Relaxed crystal structures

Ba2DyBiO6 (Fm-3m), relaxed in r2SCAN:
{"group": "Fm-3m", "cell": {"a": 8.609}, "sites": [["Ba", "8c", 0.25, 0.25, 0.25], ["Dy", "4a", 0, 0, 0], ["Bi", "4b", 0.5, 0.5, 0.5], ["O", "24e", 0.257, 0, 0]]}

Ba2DyBiO6 (C2/m), relaxed in r2SCAN:
{"group": "C2/m", "cell": {"a": 10.512, "b": 6.073, "c": 6.104, "beta": 125.39}, "sites": [["Ba", "4i", 0.2494, 0, 0.7467], ["Dy", "2a", 0, 0, 0], ["Bi", "2d", 0, 0.5, 0.5], ["O", "4i", 0.2576, 0, 0.2047], ["O", "8j", 0.0279, 0.2564, 0.286]]}
